Relaxed point defects in AgSe6Y4Na3S2 (P2/m)

Each is one defect in a periodic cell, named by the atoms that it adds and removes. Nearby atoms may have rearranged, and its site needn't be the most stable one. Unless it was free, the lattice is the bulk crystal's, which may come from another functional.

Ag in place of one Se atom (Ag9Na24S16Se47Y32, charge +3), relaxed in r2SCAN:
128
Lattice="7.1003 -8.209 0.024 7.1003 8.209 0.024 0.0446 0 27.4504" pbc="T T T"
Ag 10.091 0.091 0.119
Ag 3.879 -3.131 0.282
Ag 8.727 -4.053 0.615
Ag 1.225 0.133 0.629
Ag 8.333 4.061 0.673
Se 5.963 -3.989 1.97
Se 2.39 -1.925 2.01
Se 9.463 -1.925 1.969
Se 12.96 0.044 1.983
Se 2.484 2.046 1.961
Se 9.499 2.072 1.984
Se 5.936 4.101 1.972
Y 7.09 -6.139 3.51
Y 3.612 -4.054 3.591
Y 10.687 -4.052 3.563
Y 7.039 6.217 3.551
Y 7.267 -2.168 3.73
Y 10.648 0.054 3.664
Y 7.256 2.292 3.717
Y 3.355 0.081 3.782
Se 4.799 -1.941 5.091
Se 8.217 0.059 5.139
Se 4.796 2.074 5.108
Se 8.334 -4.15 5.206
Se 11.837 -2.02 5.201
Se 1.077 0.05 5.217
Se 11.873 2.118 5.193
Se 8.342 4.245 5.227
Na 5.937 -4.082 7.2
Na 2.39 -2.007 7.217
Na 9.495 -2.025 7.214
Na 5.936 0.042 7.188
Na 13.007 0.034 7.236
Na 2.389 2.089 7.215
Na 9.495 2.088 7.219
Na 5.929 4.156 7.199
Se 7.12 -6.128 8.924
Se 3.572 -4.073 8.906
Se 10.672 -4.073 8.932
Se 7.122 -2.023 8.91
Se 3.575 0.033 8.906
Se 10.666 0.029 8.932
Se 7.121 2.086 8.912
Se 7.119 6.191 8.924
Y 8.299 -4.076 10.577
Y 4.754 -2.025 10.563
Y 11.851 -2.022 10.594
Y 1.2 0.03 10.555
Y 8.3 0.03 10.572
Y 4.755 2.085 10.565
Y 11.85 2.08 10.591
Y 8.299 4.134 10.575
S 5.927 -4.076 11.992
S 2.38 -2.024 11.978
S 9.474 -2.024 12.001
S 5.929 0.029 11.988
S 13.029 0.029 12.016
S 2.38 2.08 11.98
S 9.476 2.082 12.002
S 5.929 4.134 11.994
Na 7.12 -6.133 13.795
Na 3.567 -4.083 13.783
Na 10.665 -4.083 13.807
Na 7.12 -2.028 13.796
Na 3.569 0.021 13.783
Na 10.665 0.02 13.804
Na 7.121 2.075 13.796
Na 7.12 6.181 13.796
S 8.309 -4.102 15.533
S 4.758 -2.05 15.523
S 11.857 -2.049 15.547
S 1.212 0.002 15.509
S 8.315 0.003 15.535
S 4.758 2.055 15.521
S 11.858 2.054 15.546
S 8.311 4.108 15.532
Y 5.938 -4.105 16.972
Y 2.385 -2.054 16.962
Y 9.484 -2.057 16.988
Y 5.939 0.001 16.968
Y 13.039 0 16.994
Y 2.385 2.052 16.961
Y 9.486 2.056 16.987
Y 5.939 4.104 16.969
Se 7.114 -6.161 18.607
Se 10.671 -4.111 18.624
Se 7.11 -2.053 18.612
Se 3.569 -0.003 18.601
Se 10.665 -0.005 18.623
Se 7.114 2.049 18.612
Se 10.67 4.104 18.628
Se 7.114 6.156 18.608
Na 1.187 -0.009 20.345
Na 8.289 -4.12 20.361
Na 4.742 -2.054 20.379
Na 11.86 -2.078 20.383
Na 8.28 -0.012 20.371
Na 4.758 2.025 20.375
Na 11.853 2.03 20.383
Na 8.287 4.097 20.366
Se 5.952 -4.122 22.337
Se 2.353 -2.054 22.308
Se 9.485 -2.087 22.303
Se 2.36 2.037 22.296
Se 9.442 2.019 22.319
Se 5.975 4.077 22.345
Se 5.945 -0.027 22.395
Se 13.036 -0.018 22.35
Y 3.596 4.076 23.821
Y 10.632 4.068 23.801
Y 7.083 -6.182 23.929
Y 7.16 -2.088 23.919
Y 3.527 0.007 23.856
Y 10.655 -0.033 23.85
Y 7.099 2.04 23.983
Y 7.077 6.15 23.953
Se 8.389 -4.128 25.504
Se 4.702 -2.147 25.498
Se 1.206 -0.016 25.509
Se 8.342 4.111 25.541
Se 11.743 -2.063 25.574
Se 8.371 -0.03 25.592
Se 11.717 2.041 25.572
Se 4.626 2.062 25.591
Ag 5.918 -0.022 26.318
Ag 6.178 -4.488 26.804
Ag 12.934 -0.02 26.782
Ag 5.837 4.121 26.752

Ag in place of one Se atom (Ag9Na24S16Se47Y32, charge -1), loosely relaxed in r2SCAN:
128
Lattice="7.1003 -8.209 0.024 7.1003 8.209 0.024 0.0446 0 27.4504" pbc="T T T"
Ag 1.294 -0.002 0.648
Ag 8.457 -4.184 0.737
Ag 8.456 4.181 0.738
Ag 8.124 -0.003 0.837
Se 5.908 -4.092 1.946
Se 9.562 -2.051 1.926
Ag 5.57 0 1.866
Se 9.563 2.048 1.926
Se 5.906 4.091 1.946
Se 2.513 -1.979 2.002
Se 13.037 0 1.984
Se 2.513 1.977 2
Y 7.066 -1.952 3.436
Y 7.065 1.95 3.438
Y 7.137 -6.141 3.51
Y 10.655 -0.003 3.541
Y 7.133 6.14 3.51
Y 10.639 -4.082 3.591
Y 10.641 4.08 3.59
Y 3.538 0.001 3.898
Se 8.247 -4.059 5.136
Se 8.294 -0.001 5.138
Se 8.248 4.059 5.136
Se 11.853 -2.039 5.187
Se 1.076 -0.002 5.247
Se 11.853 2.036 5.185
Se 4.749 -2.146 5.268
Se 4.749 2.146 5.271
Na 5.939 -4.139 7.01
Na 2.344 -2.121 7.017
Na 9.461 -2.053 6.983
Na 5.96 -0.001 6.995
Na 2.343 2.119 7.015
Na 9.462 2.052 6.984
Na 5.94 4.139 7.012
Na 12.971 -0.001 7.056
Se 7.118 -6.155 8.921
Se 10.665 -4.093 8.929
Se 7.127 -2.053 8.911
Se 3.568 0 8.892
Se 10.662 -0.002 8.925
Se 7.126 2.051 8.911
Se 10.665 4.091 8.929
Se 7.117 6.154 8.922
Y 8.297 -4.099 10.529
Y 4.751 -2.053 10.499
Y 11.847 -2.053 10.541
Y 1.204 -0.001 10.497
Y 8.295 -0.001 10.526
Y 4.751 2.052 10.5
Y 11.847 2.051 10.541
Y 8.298 4.097 10.527
S 5.924 -4.102 11.981
S 2.381 -2.055 11.964
S 9.477 -2.05 11.996
S 5.921 -0.001 11.976
S 13.029 -0.001 12.002
S 9.476 2.05 11.997
S 2.38 2.052 11.963
S 5.926 4.101 11.979
Na 7.122 -6.158 13.743
Na 7.12 -2.051 13.743
Na 3.569 -0.001 13.732
Na 7.118 2.05 13.744
Na 3.57 4.103 13.733
Na 7.122 6.157 13.743
Na 10.671 0 13.758
Na 10.67 4.105 13.759
S 8.314 -4.105 15.525
S 4.768 -2.051 15.509
S 11.866 -2.053 15.535
S 1.214 0 15.501
S 8.315 0 15.526
S 4.766 2.051 15.51
S 11.866 2.052 15.535
S 8.314 4.104 15.525
Y 5.943 -4.105 16.974
Y 2.398 -2.052 16.96
Y 9.497 -2.053 16.987
Y 5.944 0 16.975
Y 13.042 0.001 16.996
Y 2.397 2.052 16.961
Y 9.497 2.053 16.987
Y 5.943 4.104 16.973
Se 7.127 -6.159 18.587
Se 3.577 -4.102 18.579
Se 7.127 -2.053 18.591
Se 3.577 0 18.581
Se 10.679 0 18.605
Se 7.128 2.053 18.592
Se 3.578 4.102 18.579
Se 7.127 6.159 18.587
Na 8.329 -4.115 20.481
Na 4.782 -2.054 20.481
Na 11.89 -2.061 20.5
Na 1.232 0 20.461
Na 8.331 -0.001 20.486
Na 4.782 2.053 20.482
Na 11.89 2.062 20.5
Na 8.328 4.115 20.483
Se 5.992 -4.098 22.318
Se 9.517 -2.075 22.293
Se 2.403 -2.046 22.295
Se 5.981 -0.001 22.308
Se 13.097 0.001 22.328
Se 2.402 2.048 22.294
Se 9.516 2.073 22.293
Se 5.991 4.098 22.319
Y 3.61 -4.097 23.895
Y 3.618 0.002 23.909
Y 10.708 0 23.887
Y 3.61 4.095 23.896
Y 7.129 -6.152 23.979
Y 7.158 -2.029 23.984
Y 7.157 2.029 23.984
Y 7.128 6.152 23.978
Se 8.367 -4.11 25.534
Se 4.72 -2.055 25.502
Se 11.813 -2.053 25.538
Se 1.252 0 25.49
Se 8.437 0 25.474
Se 4.721 2.056 25.504
Se 11.814 2.053 25.538
Se 8.367 4.11 25.534
Ag 5.983 0 26.678
Ag 5.883 -4.106 26.79
Ag 12.941 0 26.827
Ag 5.883 4.107 26.79

Ag in place of one Se atom (Ag9Na24S16Se47Y32, charge +2, atomic moments summing to 0.4 μB), loosely relaxed in r2SCAN:
128
Lattice="7.1003 -8.209 0.024 7.1003 8.209 0.024 0.0446 0 27.4504" pbc="T T T"
Ag 10.069 0.08 0.144
Ag 3.903 -3.089 0.299
Ag 8.693 -4.037 0.648
Ag 1.246 0.142 0.651
Ag 8.334 4.061 0.705
Se 5.939 -4.021 1.967
Se 2.383 -1.943 2.014
Se 9.471 -1.912 1.965
Se 12.991 0.038 2.009
Se 2.501 2.07 1.953
Se 9.496 2.052 1.978
Se 5.912 4.119 1.977
Y 7.14 -6.13 3.532
Y 3.579 -4.087 3.607
Y 10.655 -4.028 3.588
Y 7.152 -2.014 3.618
Y 7.145 2.135 3.612
Y 7.073 6.189 3.585
Y 3.536 0.077 3.69
Y 10.659 0.054 3.667
Se 8.28 -4.049 5.148
Se 4.757 -2.002 5.15
Se 11.846 -2.01 5.216
Se 1.181 0.042 5.161
Se 8.262 0.053 5.183
Se 4.758 2.116 5.164
Se 11.887 2.103 5.202
Se 8.295 4.135 5.178
Na 5.939 -4.07 7.132
Na 2.386 -2.021 7.127
Na 9.481 -2.019 7.149
Na 5.935 0.036 7.135
Na 2.385 2.092 7.126
Na 5.934 4.134 7.141
Na 13.034 0.034 7.166
Na 9.487 2.08 7.152
Se 7.123 -6.129 8.911
Se 3.571 -4.079 8.894
Se 10.67 -4.077 8.919
Se 7.122 -2.023 8.912
Se 3.574 0.028 8.896
Se 10.676 0.025 8.923
Se 7.123 2.078 8.912
Se 7.122 6.184 8.911
Y 4.749 -2.03 10.542
Y 1.207 0.027 10.534
Y 4.749 2.083 10.545
Y 8.305 -4.077 10.558
Y 11.848 -2.029 10.57
Y 8.308 0.027 10.556
Y 11.849 2.081 10.568
Y 8.306 4.129 10.557
S 5.931 -4.078 11.987
S 2.379 -2.025 11.977
S 9.477 -2.026 12.001
S 5.929 0.026 11.981
S 13.03 0.027 12.006
S 2.378 2.079 11.979
S 9.479 2.079 12.001
S 5.932 4.133 11.987
Na 7.119 -6.133 13.774
Na 3.566 -4.082 13.761
Na 10.667 -4.081 13.785
Na 7.118 -2.027 13.773
Na 3.566 0.022 13.762
Na 10.664 0.021 13.784
Na 7.12 2.075 13.773
Na 7.121 6.181 13.774
S 8.308 -4.098 15.535
S 4.756 -2.047 15.521
S 11.857 -2.046 15.545
S 1.207 0.006 15.512
S 8.31 0.006 15.536
S 4.757 2.059 15.52
S 11.856 2.057 15.544
S 8.308 4.111 15.534
Y 5.933 -4.103 16.972
Y 9.487 -2.051 16.989
Y 2.386 -2.05 16.963
Y 5.932 0.003 16.969
Y 13.032 0.004 16.996
Y 2.386 2.056 16.963
Y 9.488 2.058 16.988
Y 5.933 4.107 16.971
Se 7.113 -6.158 18.608
Se 10.667 -4.108 18.626
Se 7.111 -2.05 18.611
Se 3.566 -0.001 18.603
Se 10.663 0 18.627
Se 7.114 2.05 18.61
Se 10.667 4.108 18.628
Se 7.113 6.158 18.608
Na 8.288 -4.11 20.395
Na 11.852 -2.069 20.416
Na 4.747 -2.049 20.402
Na 1.191 -0.005 20.375
Na 8.283 -0.006 20.401
Na 4.753 2.033 20.403
Na 11.845 2.045 20.418
Na 8.291 4.1 20.397
Se 2.363 -2.056 22.318
Se 9.485 -2.089 22.321
Se 2.369 2.038 22.305
Se 9.446 2.025 22.337
Se 5.946 -4.115 22.352
Se 5.95 -0.023 22.395
Se 13.034 -0.02 22.357
Se 5.972 4.074 22.357
Y 10.633 4.077 23.85
Y 7.087 -6.183 23.944
Y 3.541 0.007 23.886
Y 10.652 -0.031 23.878
Y 3.601 4.071 23.859
Y 7.154 -2.076 23.95
Y 7.097 2.031 24.017
Y 7.084 6.149 23.97
Se 8.384 -4.128 25.514
Se 4.723 -2.108 25.509
Se 1.206 -0.014 25.517
Se 11.754 -2.061 25.577
Se 8.35 -0.029 25.6
Se 4.655 2.035 25.597
Se 11.725 2.034 25.571
Se 8.332 4.111 25.554
Ag 5.936 -0.018 26.603
Ag 6.177 -4.499 26.82
Ag 12.934 -0.018 26.828
Ag 5.813 4.11 26.793

Ag in place of one Y atom (Ag9Na24S16Se48Y31, charge -2), loosely relaxed in r2SCAN:
128
Lattice="7.1003 -8.209 0.024 7.1003 8.209 0.024 0.0446 0 27.4504" pbc="T T T"
Ag 8.466 -4.207 0.739
Ag 1.317 -0.002 0.68
Ag 8.46 4.199 0.74
Ag 8.259 -0.003 0.801
Se 9.554 -2.059 1.933
Se 2.493 -2.019 1.919
Se 2.496 2.012 1.923
Se 9.554 2.054 1.933
Se 5.925 -4.129 1.958
Se 5.835 -0.002 1.991
Se 13.016 -0.002 1.973
Se 5.923 4.125 1.959
Y 7.237 -6.194 3.487
Y 3.559 -4.038 3.521
Y 7.09 -2.023 3.477
Y 7.091 2.02 3.477
Y 3.559 4.035 3.523
Y 7.237 6.19 3.486
Y 10.661 -0.002 3.559
Ag 3.61 0.004 4.323
Se 8.303 -4.112 5.148
Se 11.856 -2.047 5.146
Se 11.856 2.043 5.145
Se 8.304 4.109 5.145
Se 4.856 -2.192 5.249
Se 1.072 -0.003 5.231
Se 8.294 -0.001 5.163
Se 4.858 2.193 5.252
Na 9.48 -2.076 6.923
Na 2.409 -2.033 6.864
Na 5.901 0 6.889
Na 2.407 2.03 6.867
Na 9.479 2.075 6.922
Na 5.965 -4.189 6.952
Na 12.977 -0.001 6.966
Na 5.969 4.187 6.954
Se 7.134 -6.161 8.926
Se 3.579 -4.111 8.909
Se 7.135 -2.055 8.914
Se 3.577 -0.002 8.897
Se 10.674 -0.001 8.925
Se 7.136 2.052 8.916
Se 3.579 4.107 8.907
Se 7.134 6.158 8.925
Y 8.31 -4.102 10.505
Y 4.764 -2.053 10.483
Y 11.859 -2.052 10.519
Y 1.212 -0.002 10.48
Y 8.305 -0.003 10.503
Y 4.763 2.05 10.482
Y 11.859 2.049 10.519
Y 8.309 4.1 10.506
S 5.936 -4.105 11.983
S 2.393 -2.054 11.968
S 9.49 -2.052 12
S 5.937 -0.001 11.981
S 13.04 -0.002 12.01
S 9.489 2.048 11.999
S 2.393 2.051 11.968
S 5.936 4.101 11.983
Na 7.131 -6.158 13.715
Na 3.577 -4.104 13.704
Na 7.125 -2.054 13.715
Na 3.581 -0.002 13.7
Na 10.673 -0.001 13.73
Na 7.125 2.05 13.715
Na 3.578 4.101 13.704
Na 7.131 6.155 13.715
S 8.316 -4.105 15.534
S 4.768 -2.054 15.521
S 11.868 -2.053 15.542
S 1.218 -0.001 15.51
S 8.315 -0.002 15.535
S 4.767 2.05 15.52
S 11.868 2.051 15.542
S 8.317 4.103 15.534
Y 5.94 -4.108 16.973
Y 2.393 -2.054 16.963
Y 9.496 -2.054 16.986
Y 5.94 -0.001 16.974
Y 13.04 -0.001 16.997
Y 2.394 2.053 16.963
Y 9.496 2.051 16.986
Y 5.94 4.104 16.973
Se 7.119 -6.159 18.592
Se 10.668 -4.107 18.606
Se 7.118 -2.054 18.59
Se 3.567 -0.001 18.58
Se 10.667 -0.002 18.605
Se 7.119 2.052 18.591
Se 10.668 4.104 18.606
Se 7.118 6.156 18.592
Na 8.297 -4.104 20.503
Na 4.755 -2.051 20.492
Na 11.849 -2.054 20.518
Na 1.193 -0.001 20.478
Na 8.297 -0.002 20.504
Na 4.755 2.047 20.493
Na 11.85 2.049 20.518
Na 8.297 4.102 20.503
Se 5.941 -4.103 22.314
Se 2.372 -2.053 22.288
Se 9.472 -2.053 22.319
Se 5.943 -0.003 22.318
Se 13.037 -0.002 22.339
Se 2.373 2.048 22.288
Se 9.472 2.048 22.319
Se 5.941 4.098 22.314
Y 10.667 -4.109 23.94
Y 3.571 -0.003 23.92
Y 10.667 4.105 23.94
Y 7.098 -6.157 23.99
Y 7.102 -2.048 24.004
Y 10.665 -0.003 23.955
Y 7.101 2.043 24.004
Y 7.098 6.152 23.989
Se 8.325 -4.105 25.521
Se 4.684 -2.055 25.519
Se 11.791 -2.061 25.55
Se 1.225 -0.003 25.487
Se 8.329 -0.003 25.539
Se 4.684 2.049 25.52
Se 11.79 2.057 25.55
Se 8.325 4.101 25.521
Ag 5.864 -4.09 26.837
Ag 12.936 -0.002 26.846
Ag 5.862 4.085 26.837
Ag 5.783 -0.005 26.876

Ag in place of one Y atom (Ag9Na24S16Se48Y31, charge -1, atomic moments summing to 0.7 μB), loosely relaxed in r2SCAN:
128
Lattice="7.1003 -8.209 0.024 7.1003 8.209 0.024 0.0446 0 27.4504" pbc="T T T"
Ag 8.461 -4.189 0.731
Ag 1.347 -0.002 0.681
Ag 8.458 4.184 0.733
Ag 8.305 -0.001 0.769
Se 9.598 -2.062 1.929
Se 9.598 2.059 1.928
Se 5.97 -4.145 1.966
Se 2.52 -1.994 1.973
Se 5.899 -0.001 1.97
Se 13.063 -0.002 1.993
Se 2.522 1.988 1.975
Se 5.968 4.142 1.967
Y 7.145 -2.028 3.463
Y 7.144 2.025 3.464
Y 7.226 -6.198 3.562
Y 3.596 -4.068 3.554
Y 10.695 -0.002 3.564
Y 3.595 4.064 3.556
Y 7.226 6.194 3.562
Ag 3.554 -0.002 3.804
Se 4.805 -2.066 5.149
Se 8.321 -0.002 5.136
Se 8.312 -4.081 5.154
Se 11.88 -2.055 5.171
Se 1.135 -0.001 5.234
Se 4.806 2.065 5.151
Se 11.879 2.05 5.171
Se 8.313 4.08 5.154
Na 2.414 -2.036 6.927
Na 5.924 -0.001 6.937
Na 2.409 2.037 6.93
Na 5.958 -4.118 6.977
Na 9.502 -2.052 6.975
Na 13.015 -0.002 7.012
Na 9.502 2.052 6.975
Na 5.959 4.117 6.977
Se 7.131 -6.154 8.891
Se 3.581 -4.106 8.871
Se 7.132 -2.052 8.883
Se 3.578 -0.001 8.877
Se 10.676 0 8.901
Se 7.132 2.049 8.884
Se 3.581 4.103 8.872
Se 7.131 6.151 8.892
Y 8.307 -4.103 10.505
Y 4.759 -2.051 10.491
Y 11.862 -2.055 10.519
Y 1.204 -0.002 10.479
Y 8.306 -0.001 10.505
Y 4.759 2.049 10.49
Y 11.862 2.053 10.52
Y 8.306 4.102 10.505
S 5.932 -4.101 11.973
S 2.385 -2.054 11.956
S 9.487 -2.052 11.982
S 5.937 -0.001 11.97
S 13.033 -0.001 11.996
S 2.385 2.052 11.955
S 9.487 2.05 11.982
S 5.932 4.099 11.973
Na 7.109 -6.158 13.725
Na 10.653 -4.107 13.74
Na 7.112 -2.053 13.723
Na 3.577 -0.002 13.707
Na 10.656 -0.001 13.738
Na 7.112 2.051 13.724
Na 10.653 4.104 13.74
Na 7.109 6.155 13.725
S 8.302 -4.107 15.531
S 4.759 -2.054 15.511
S 11.856 -2.054 15.537
S 1.203 -0.002 15.505
S 8.303 -0.003 15.531
S 4.759 2.049 15.511
S 11.857 2.05 15.537
S 8.302 4.102 15.531
Y 5.928 -4.108 16.974
Y 2.387 -2.054 16.961
Y 9.488 -2.055 16.989
Y 5.927 -0.003 16.975
Y 13.028 -0.002 17
Y 2.387 2.05 16.962
Y 9.488 2.05 16.988
Y 5.927 4.103 16.975
Se 7.115 -6.16 18.599
Se 10.662 -4.107 18.617
Se 7.11 -2.055 18.602
Se 3.561 -0.002 18.593
Se 10.661 -0.002 18.617
Se 7.111 2.049 18.601
Se 10.662 4.103 18.617
Se 7.115 6.154 18.599
Na 8.291 -4.109 20.491
Na 4.741 -2.056 20.485
Na 11.847 -2.055 20.511
Na 1.189 -0.004 20.468
Na 8.29 -0.004 20.494
Na 4.743 2.046 20.485
Na 11.848 2.05 20.511
Na 8.29 4.101 20.491
Se 5.939 -4.104 22.338
Se 2.367 -2.054 22.313
Se 9.468 -2.056 22.336
Se 5.938 -0.001 22.343
Se 2.368 2.049 22.313
Se 9.468 2.052 22.336
Se 5.94 4.1 22.339
Se 13.036 -0.002 22.359
Y 10.664 -4.106 23.942
Y 3.566 -0.002 23.922
Y 10.66 -0.002 23.949
Y 10.664 4.102 23.942
Y 7.084 -6.158 23.992
Y 7.091 -2.049 24.006
Y 7.091 2.046 24.005
Y 7.084 6.154 23.993
Se 8.318 -4.111 25.54
Se 1.208 -0.002 25.499
Se 8.323 -0.002 25.533
Se 8.316 4.107 25.541
Se 4.674 -2.059 25.552
Se 11.776 -2.056 25.578
Se 4.674 2.055 25.552
Se 11.776 2.053 25.578
Ag 5.835 -4.1 26.837
Ag 5.796 -0.003 26.843
Ag 5.835 4.097 26.837
Ag 12.94 -0.001 26.855

Y in place of one S atom (Ag8Na24S15Se48Y33, charge +1, atomic moments summing to 1.1 μB), loosely relaxed in r2SCAN:
128
Lattice="7.1003 -8.209 0.024 7.1003 8.209 0.024 0.0446 0 27.4504" pbc="T T T"
Ag 8.42 -4.109 0.692
Ag 1.319 -0.006 0.669
Ag 8.419 -0.007 0.693
Ag 8.419 4.096 0.694
Se 2.487 -2.06 1.909
Se 9.59 -2.059 1.933
Se 2.49 2.047 1.906
Se 9.59 2.044 1.937
Se 5.936 -4.11 1.952
Se 5.936 -0.009 1.954
Se 13.035 -0.011 1.977
Se 5.936 4.095 1.956
Y 7.171 -6.165 3.484
Y 3.589 -4.11 3.549
Y 7.173 -2.061 3.49
Y 3.589 -0.008 3.547
Y 7.171 2.043 3.493
Y 7.171 6.149 3.493
Y 10.691 -0.011 3.576
Y 3.59 4.098 3.55
Se 8.317 -4.118 5.148
Se 1.216 -0.002 5.125
Se 8.312 -0.012 5.149
Se 8.312 4.099 5.147
Se 4.792 -2.062 5.151
Se 11.891 -2.06 5.178
Se 4.784 2.042 5.153
Se 11.895 2.046 5.169
Na 2.403 -2.048 6.939
Na 9.499 2.043 6.94
Na 5.984 -4.131 6.973
Na 9.494 -2.083 6.971
Na 5.938 -0.022 6.97
Na 13.081 0.014 6.995
Na 2.391 2.037 6.977
Na 5.936 4.087 6.969
Se 10.684 0.002 8.806
Se 7.102 2.039 8.832
Se 10.686 4.077 8.808
Se 7.147 -2.088 8.868
Se 3.549 0.017 8.908
Se 3.546 4.055 8.912
Se 7.145 6.163 8.859
Se 7.203 -6.17 8.99
Y 4.757 -2.091 10.39
Y 11.855 -2.045 10.403
Y 8.318 0.008 10.431
Y 11.834 2.039 10.428
Y 8.318 4.069 10.428
Y 1.211 -0.073 10.545
Y 4.804 2.036 10.481
Y 8.311 -4.063 10.585
S 5.871 -4.099 11.937
S 2.395 -2.179 11.905
S 9.503 -1.949 11.932
S 5.965 -0.044 11.92
S 9.482 2.041 11.928
S 5.962 4.119 11.916
S 12.977 -0.041 11.954
Na 6.402 -6.185 13.6
Na 11.035 -3.384 13.59
Na 3.893 -0.692 13.559
Na 7.192 -2.097 13.72
Na 10.571 0.075 13.728
Na 7.14 2.057 13.695
Na 10.576 4.031 13.729
Na 7.202 6.208 13.72
Y 2.454 2.079 13.885
S 1.258 0.118 15.439
S 4.678 2.073 15.432
S 8.359 -4.182 15.476
S 8.294 0.004 15.527
S 8.294 4.13 15.528
S 4.793 -2.121 15.56
S 11.895 -1.948 15.59
S 11.786 2.067 15.6
Y 5.942 -4.125 17.028
Y 2.404 -2.049 16.986
Y 9.503 -2.024 17.014
Y 5.933 -0.017 16.979
Y 9.437 2.067 17.033
Y 5.935 4.156 16.983
Y 13.044 0.056 17.057
Y 2.388 2.069 17.16
Se 10.697 -4.043 18.649
Se 7.127 -2.048 18.587
Se 3.594 -0.028 18.62
Se 10.654 0.02 18.63
Se 7.055 2.069 18.583
Se 10.652 4.117 18.627
Se 7.131 6.188 18.588
Se 7.088 -6.138 18.688
Na 8.301 -4.075 20.541
Na 4.747 -2.065 20.518
Na 11.854 -2.025 20.548
Na 1.192 -0.001 20.525
Na 8.286 0.012 20.522
Na 4.741 2.07 20.523
Na 8.287 4.114 20.522
Na 11.823 2.062 20.558
Se 5.928 -4.096 22.34
Se 2.353 -2.049 22.315
Se 9.455 -2.038 22.338
Se 5.928 0.005 22.333
Se 2.353 2.062 22.311
Se 9.451 2.061 22.337
Se 5.929 4.115 22.336
Se 13.028 0.009 22.366
Y 10.652 -4.095 23.938
Y 3.552 0.007 23.912
Y 10.652 0.009 23.945
Y 10.652 4.111 23.943
Y 7.075 -6.149 23.999
Y 7.073 -2.044 23.998
Y 7.071 2.059 23.994
Y 7.074 6.165 24
Se 8.308 -4.096 25.535
Se 1.209 0.007 25.513
Se 8.303 0.009 25.537
Se 8.304 4.109 25.538
Se 4.655 -2.044 25.556
Se 11.756 -2.047 25.581
Se 4.654 2.059 25.552
Se 11.759 2.06 25.582
Ag 5.826 -4.094 26.8
Ag 5.822 0.009 26.803
Ag 12.927 0.004 26.824
Ag 5.823 4.108 26.803

Y in place of one S atom (Ag8Na24S15Se48Y33, charge +3), loosely relaxed in r2SCAN:
128
Lattice="7.1003 -8.209 0.024 7.1003 8.209 0.024 0.0446 0 27.4504" pbc="T T T"
Ag 8.422 -4.129 0.7
Ag 1.321 -0.027 0.68
Ag 8.426 -0.025 0.694
Ag 8.423 4.076 0.7
Se 5.95 -4.133 1.939
Se 2.507 -2.078 1.885
Se 9.61 -2.075 1.909
Se 5.952 -0.027 1.935
Se 2.507 2.03 1.884
Se 9.611 2.027 1.909
Se 5.95 4.078 1.94
Se 13.05 -0.027 1.967
Y 7.191 -6.184 3.464
Y 3.607 -4.13 3.519
Y 7.19 -2.078 3.46
Y 3.609 -0.025 3.513
Y 10.707 -0.026 3.543
Y 7.19 2.024 3.459
Y 3.606 4.079 3.519
Y 7.19 6.13 3.464
Se 8.335 -4.129 5.127
Se 4.81 -2.075 5.122
Se 11.906 -2.08 5.148
Se 1.241 -0.027 5.101
Se 8.331 -0.027 5.125
Se 4.811 2.024 5.122
Se 11.908 2.027 5.145
Se 8.335 4.074 5.125
Na 2.437 -2.079 6.844
Na 2.442 2.018 6.844
Na 5.978 -4.124 6.86
Na 9.511 -2.068 6.871
Na 5.973 -0.028 6.884
Na 13.08 -0.024 6.875
Na 9.519 2.014 6.866
Na 5.98 4.067 6.861
Se 7.176 -6.189 8.795
Se 3.626 -4.144 8.797
Se 10.721 -0.038 8.828
Se 3.626 4.069 8.803
Se 7.168 6.119 8.792
Se 7.143 -2.043 8.895
Se 3.661 -0.038 8.881
Se 7.142 1.965 8.889
Y 1.228 -0.04 10.341
Y 8.353 -4.142 10.367
Y 4.753 -2.155 10.407
Y 11.92 -2.08 10.415
Y 8.43 -0.037 10.426
Y 11.92 2.004 10.41
Y 4.754 2.077 10.41
Y 8.345 4.066 10.352
S 5.975 -4.163 11.9
S 2.385 -2.128 11.884
S 9.568 -2.093 11.91
S 13.089 -0.034 11.918
S 2.396 2.036 11.903
S 9.567 2.026 11.903
S 5.974 4.08 11.911
Na 7.546 -2.716 13.548
Na 3.673 -4.103 13.612
Na 2.719 -0.074 13.557
Na 10.741 -0.027 13.631
Na 7.621 2.738 13.582
Na 3.642 4.065 13.631
Na 7.025 -6.221 13.679
Na 7.001 6.165 13.675
Y 5.899 0.049 14.007
S 4.801 -1.866 15.438
S 8.118 0.043 15.417
S 11.805 -2.051 15.526
S 4.804 1.95 15.469
S 11.802 2.105 15.525
S 8.324 -4.175 15.578
S 1.088 0.029 15.588
S 8.326 4.244 15.59
Y 5.937 -4.122 17.002
Y 9.481 -2.095 17.011
Y 12.924 0.03 17.032
Y 2.304 2.039 17.048
Y 9.483 2.16 17.018
Y 5.934 4.184 17.014
Y 2.303 -1.97 17.056
Y 5.927 0.04 17.391
Se 7.047 -6.138 18.619
Se 10.656 -4.107 18.59
Se 3.565 -4.03 18.562
Se 7.121 -2.092 18.642
Se 10.548 0.032 18.567
Se 7.049 6.207 18.625
Se 3.495 0.035 18.691
Se 7.127 2.161 18.656
Na 8.279 -4.097 20.635
Na 11.805 -2.015 20.636
Na 1.137 0.034 20.631
Na 11.805 2.087 20.636
Na 8.279 4.173 20.639
Na 4.717 -2.054 20.658
Na 8.306 0.036 20.651
Na 4.715 2.127 20.656
Se 2.333 -2.016 22.337
Se 5.911 0.034 22.34
Se 2.332 2.083 22.335
Se 5.908 -4.081 22.356
Se 9.436 -2.026 22.351
Se 12.996 0.035 22.38
Se 9.437 2.093 22.351
Se 5.907 4.149 22.356
Y 3.536 0.033 23.947
Y 7.051 -6.125 24.034
Y 10.633 -4.071 23.976
Y 7.055 -2.021 24.021
Y 10.63 0.033 23.972
Y 7.055 2.089 24.021
Y 10.634 4.135 23.976
Y 7.051 6.194 24.033
Se 8.288 -4.069 25.544
Se 1.192 0.034 25.523
Se 8.286 0.034 25.538
Se 8.289 4.138 25.544
Se 4.638 -2.022 25.567
Se 11.732 -2.019 25.597
Se 4.638 2.083 25.566
Se 11.732 2.08 25.598
Ag 5.813 -4.074 26.796
Ag 5.814 0.033 26.793
Ag 12.915 0.032 26.824
Ag 5.813 4.139 26.797
